Relaxed crystal structures

Y2CSe (P63/mmc), relaxed in r2SCAN+rVV10:
{"group": "P6_3/mmc", "cell": {"a": 3.754, "c": 13.213}, "sites": [["Y", "4f", "1/3", "2/3", 0.1005], ["C", "2a", 0, 0, 0], ["Se", "2d", "1/3", "2/3", 0.75]]}
